Relaxed structures: Im-3m W(100) on Pnma Ni2Si(100)

5 cells of W(100) on 2 of Ni2Si(100), with [012] along [001]; the film is strained by +4.7% and −0.9% in the plane and −1.1% along its normal. The learned potential PET-MAD placed the film on the substrate, for up to three pairs of terminations. DFT then relaxed up to 6 Å on each side of the interface, with the rest of the substrate held and the rest of the film rigid, and the same atoms of each slab alone.

The interface (Ni40Si20W40), relaxed in r2SCAN+rVV10:
100
Lattice="0 6.9961 0 -7.396 0 0 0 0 38.4" pbc="T T F"
Ni -6.472 0.457 7.595
Ni -2.774 0.457 7.595
Si -6.471 2.733 7.679
Si -2.773 2.733 7.679
Si -4.623 6.284 8.059
Si -0.925 6.284 8.059
Ni -4.623 3.982 8.189
Ni -0.925 3.982 8.189
Ni -4.623 1.614 8.751
Ni -0.925 1.614 8.751
Ni -6.471 5.438 9.152
Ni -2.773 5.438 9.152
Si -6.47 0.747 9.912
Si -2.772 0.747 9.912
Ni -6.471 3.05 9.951
Ni -2.773 3.05 9.951
Si -4.621 4.261 10.459
Si -0.923 4.261 10.459
Ni -4.622 6.555 10.537
Ni -0.924 6.555 10.537
Ni -4.623 1.965 11.245
Ni -0.925 1.965 11.245
Ni -6.472 4.97 11.649
Ni -2.774 4.97 11.649
Ni -6.472 0.415 12.222
Ni -2.774 0.415 12.222
Si -6.471 2.7 12.428
Si -2.773 2.7 12.428
Si -4.622 6.198 12.832
Si -0.924 6.198 12.832
Ni -4.622 3.917 13.018
Ni -0.924 3.917 13.018
Ni -4.637 1.417 13.711
Ni -0.923 1.422 13.67
Ni -6.47 5.564 14.111
Ni -2.781 5.567 14.067
Ni -6.48 3.069 14.656
Ni -2.793 3.058 14.699
Si -2.781 0.795 14.917
Si -6.473 0.82 14.984
Si -4.637 4.276 15.264
Si -0.909 4.264 15.301
Ni -4.637 6.567 15.532
Ni -0.911 6.553 15.477
Ni -0.918 2.02 16.105
Ni -4.733 2.141 16.269
Ni -2.807 4.969 16.444
Ni -6.364 4.872 16.607
Ni -2.793 0.424 17.1
Ni -6.495 0.423 17.212
Si -2.908 2.765 17.517
Ni -0.942 3.939 17.636
Si -6.596 2.583 17.713
Si -1.061 6.225 17.736
Si -4.594 5.947 17.751
Ni -1.145 1.632 18.633
Ni -4.898 3.639 18.577
Ni -4.398 1.04 18.726
Ni -2.729 4.873 18.888
Ni -6.679 5.85 19.008
W -6.316 1.346 20.123
W -0.161 3.839 20.085
W -3.136 2.68 20.197
W -1.745 6.807 20.191
W -4.634 5.534 20.314
W -3.918 0.607 21.675
W -1.003 1.934 21.678
W -5.396 3.363 21.653
W -2.445 4.749 21.696
W -6.93 6.149 21.676
W -0.231 4.057 23.239
W -6.175 1.255 23.25
W -3.19 2.674 23.281
W -4.676 5.473 23.284
W -1.724 6.847 23.272
W -3.952 0.563 24.808
W -0.989 1.958 24.805
W -5.42 3.366 24.801
W -2.457 4.76 24.815
W -6.903 6.161 24.813
W -6.162 1.262 26.394
W -3.204 2.661 26.394
W -0.245 4.061 26.394
W -4.683 5.46 26.394
W -1.724 6.859 26.394
W -3.943 0.563 27.911
W -0.984 1.962 27.911
W -5.422 3.361 27.911
W -2.464 4.761 27.911
W -6.901 6.16 27.911
W -6.16 1.264 29.554
W -3.201 2.663 29.554
W -0.243 4.062 29.554
W -4.681 5.462 29.554
W -1.722 6.861 29.554
W -3.935 0.56 30.903
W -0.977 1.96 30.903
W -5.414 3.359 30.903
W -2.456 4.758 30.903
W -6.893 6.157 30.903

The strained slab of Im-3m W(100) alone (W40), relaxed in r2SCAN+rVV10:
40
Lattice="0 6.9961 0 -7.396 0 0 0 0 24" pbc="T T F"
W -6.178 1.267 6.692
W -3.219 2.666 6.692
W -0.261 4.065 6.692
W -4.699 5.464 6.692
W -1.74 6.864 6.692
W -3.965 0.57 8.039
W -1.006 1.969 8.039
W -5.444 3.368 8.039
W -2.486 4.767 8.039
W -6.923 6.167 8.039
W -6.184 1.269 9.679
W -3.226 2.669 9.679
W -0.268 4.068 9.679
W -4.705 5.467 9.679
W -1.747 6.866 9.679
W -3.966 0.569 11.197
W -1.008 1.969 11.197
W -5.445 3.368 11.197
W -2.487 4.767 11.197
W -6.924 6.166 11.197
W -6.185 1.269 12.794
W -3.226 2.668 12.794
W -0.268 4.067 12.794
W -4.706 5.467 12.794
W -1.747 6.866 12.794
W -3.966 0.57 14.311
W -1.007 1.969 14.311
W -5.445 3.368 14.311
W -2.486 4.768 14.311
W -6.924 6.167 14.311
W -6.183 1.271 15.954
W -3.224 2.67 15.954
W -0.266 4.069 15.954
W -4.703 5.468 15.954
W -1.745 6.868 15.954
W -3.958 0.567 17.303
W -1 1.967 17.303
W -5.437 3.366 17.303
W -2.479 4.765 17.303
W -6.916 6.164 17.303

The interface (Ni40Si20W40), relaxed in r2SCAN+rVV10:
100
Lattice="0 6.9961 0 -7.396 0 0 0 0 38.4" pbc="T T F"
Ni -4.62 1.722 7.445
Ni -0.922 1.722 7.445
Ni -6.47 4.984 7.73
Ni -2.772 4.984 7.73
Si -6.47 2.739 8.282
Si -2.772 2.739 8.282
Si -4.62 6.193 8.376
Si -0.922 6.193 8.376
Ni -6.47 0.436 8.495
Ni -2.772 0.436 8.495
Ni -4.62 3.917 8.986
Ni -0.922 3.917 8.986
Ni -4.621 1.501 9.762
Ni -0.923 1.501 9.762
Ni -6.469 5.511 10.087
Ni -2.771 5.511 10.087
Ni -6.471 3.04 10.648
Ni -2.772 3.04 10.648
Si -6.47 0.74 10.873
Si -2.772 0.74 10.873
Si -4.621 4.264 11.254
Si -0.923 4.264 11.254
Ni -4.621 6.542 11.507
Ni -0.923 6.542 11.507
Ni -4.624 2.028 12.13
Ni -0.926 2.028 12.13
Ni -6.471 4.943 12.516
Ni -2.773 4.943 12.516
Ni -6.471 0.418 13.146
Ni -2.773 0.418 13.146
Si -6.471 2.7 13.332
Si -2.773 2.7 13.332
Si -0.932 6.206 13.738
Ni -0.922 3.904 13.846
Si -4.61 6.21 13.758
Ni -4.609 3.932 13.963
Ni -0.988 1.393 14.594
Ni -4.585 1.45 14.602
Ni -6.501 5.553 14.957
Ni -2.735 5.568 15.04
Ni -2.767 3 15.56
Ni -6.413 3.13 15.591
Si -6.505 0.861 15.825
Si -0.922 4.331 16.012
Si -2.744 0.782 16.226
Ni -4.671 6.613 16.249
Si -4.509 4.286 16.281
Ni -0.854 6.546 16.521
Ni -0.86 2.067 17.001
Ni -4.701 2.018 17.211
Ni -6.233 5.146 17.434
Ni -2.861 5.557 17.62
Si -2.804 3.073 17.889
Ni -6.632 0.583 18.161
Ni -0.812 4.145 18.171
Si -4.696 6.713 18.535
Ni -2.517 1.019 18.708
Si -6.643 2.81 18.845
Ni -4.46 4.196 18.913
Si -1.044 6.112 18.95
W -4.702 1.947 20.139
W -1.97 3.595 20.244
W -6.382 5.051 20.242
W -0.366 0.916 20.394
W -3.255 6.216 20.38
W -5.581 0.053 21.803
W -2.626 1.443 21.782
W -7.024 2.919 21.771
W -4.15 4.196 21.765
W -1.102 5.674 21.811
W -4.823 2.151 23.349
W -0.384 0.777 23.402
W -1.876 3.558 23.36
W -6.302 4.96 23.387
W -3.351 6.336 23.387
W -5.572 0.054 24.92
W -2.619 1.458 24.909
W -7.058 2.863 24.913
W -4.105 4.244 24.908
W -1.144 5.66 24.915
W -0.4 0.76 26.502
W -4.838 2.16 26.502
W -1.879 3.559 26.502
W -6.317 4.958 26.502
W -3.358 6.357 26.502
W -5.577 0.061 28.019
W -2.618 1.46 28.019
W -7.056 2.86 28.019
W -4.097 4.259 28.019
W -1.139 5.658 28.019
W -0.398 0.762 29.662
W -4.835 2.161 29.662
W -1.877 3.56 29.662
W -6.314 4.96 29.662
W -3.356 6.359 29.662
W -5.569 0.059 31.011
W -2.611 1.458 31.011
W -7.048 2.857 31.011
W -4.09 4.256 31.011
W -1.131 5.655 31.011

The interface (Ni40Si20W40), relaxed in r2SCAN+rVV10:
100
Lattice="0 6.9961 0 -7.396 0 0 0 0 38.4" pbc="T T F"
Ni -6.471 4.843 7.385
Ni -2.773 4.843 7.385
Ni -6.47 0.346 8.004
Ni -2.772 0.346 8.004
Si -6.469 2.627 8.037
Si -2.771 2.627 8.037
Si -4.62 6.073 8.089
Si -0.922 6.073 8.089
Ni -4.621 3.864 8.695
Ni -0.923 3.864 8.695
Ni -4.621 1.465 9.162
Ni -0.923 1.465 9.162
Ni -6.469 5.466 9.686
Ni -2.771 5.466 9.686
Ni -6.471 3.023 10.328
Ni -2.773 3.023 10.328
Si -6.469 0.732 10.365
Si -2.771 0.732 10.365
Si -4.621 4.254 10.928
Si -0.923 4.254 10.928
Ni -4.621 6.543 11.014
Ni -0.923 6.543 11.014
Ni -4.624 1.973 11.659
Ni -0.926 1.973 11.659
Ni -6.472 4.97 12.101
Ni -2.774 4.97 12.101
Ni -6.471 0.418 12.68
Ni -2.773 0.418 12.68
Si -6.471 2.7 12.866
Si -2.773 2.7 12.866
Si -4.622 6.198 13.27
Si -0.924 6.198 13.27
Ni -4.622 3.917 13.456
Ni -0.924 3.917 13.456
Ni -4.614 1.422 14.135
Ni -0.935 1.41 14.138
Ni -6.488 5.604 14.543
Ni -2.753 5.595 14.515
Ni -6.491 3.087 15.077
Ni -2.786 3.087 15.153
Si -6.497 0.809 15.473
Si -2.746 0.821 15.452
Si -4.668 4.292 15.735
Si -0.899 4.332 15.683
Ni -4.61 6.596 15.923
Ni -0.908 6.56 16.079
Ni -4.777 2.058 16.586
Ni -0.839 2.082 16.596
Ni -2.823 5.028 16.894
Ni -6.441 5.078 17.005
Ni -2.564 0.413 17.706
Si -2.882 2.78 17.657
Ni -6.483 0.42 17.77
Ni -0.933 4.094 18.001
Si -4.386 6.172 18.144
Ni -4.695 3.943 18.174
Si -6.555 2.736 18.303
Si -0.7 6.302 18.844
Ni -4.602 1.245 19.032
Ni -1.52 2.046 19.207
W -5.654 5.692 20.19
W -2.647 0.053 20.348
W -6.907 1.324 20.387
W -3.992 3.127 20.366
W -1.093 4.242 20.405
W -4.75 0.802 21.832
W -6.249 3.576 21.83
W -1.83 2.161 21.881
W -3.293 5.021 21.91
W -0.376 6.362 21.863
W -7 1.48 23.444
W -4.042 2.895 23.447
W -5.537 5.689 23.42
W -2.576 0.097 23.465
W -1.081 4.273 23.466
W -4.785 0.789 24.985
W -1.824 2.189 24.999
W -6.266 3.584 24.982
W -3.311 4.988 24.998
W -0.35 6.387 24.989
W -2.569 0.087 26.576
W -7.006 1.486 26.576
W -4.048 2.885 26.576
W -1.089 4.285 26.576
W -5.527 5.684 26.576
W -4.787 0.787 28.094
W -1.829 2.186 28.094
W -6.266 3.585 28.094
W -3.308 4.985 28.094
W -0.349 6.384 28.094
W -2.566 0.089 29.737
W -7.004 1.488 29.737
W -4.045 2.887 29.737
W -1.087 4.286 29.737
W -5.525 5.685 29.737
W -4.779 0.784 31.086
W -1.821 2.183 31.086
W -6.258 3.583 31.086
W -3.3 4.982 31.086
W -0.342 6.381 31.086
